Relaxed crystal structures

EuMn2O5 (Pbam), relaxed in r2SCAN:
{"group": "Pbam", "cell": {"a": 7.377, "b": 8.555, "c": 5.686}, "sites": [["Eu", "4g", 0.1414, 0.3288, 0], ["Mn", "4e", 0, 0, 0.2557], ["Mn", "4h", 0.0954, 0.647, 0.5], ["O", "4f", 0, 0.5, 0.2792], ["O", "4g", 0.1577, 0.0521, 0], ["O", "4h", 0.1539, 0.0649, 0.5], ["O", "8i", 0.1002, 0.7945, 0.2528]]}

TbMnO3 (P63cm), relaxed in r2SCAN:
{"group": "P6_3cm", "cell": {"a": 6.145, "c": 11.461}, "sites": [["Tb", "2a", 0, 0, 0.273], ["Tb", "4b", "1/3", "2/3", 0.2267], ["Mn", "6c", 0.3339, 0, -0.0037], ["O", "6c", 0.3057, 0, 0.1586], ["O", "6c", 0.6398, 0, 0.3343], ["O", "2a", 0, 0, 0.4742], ["O", "4b", "1/3", "2/3", 0.0151]]}
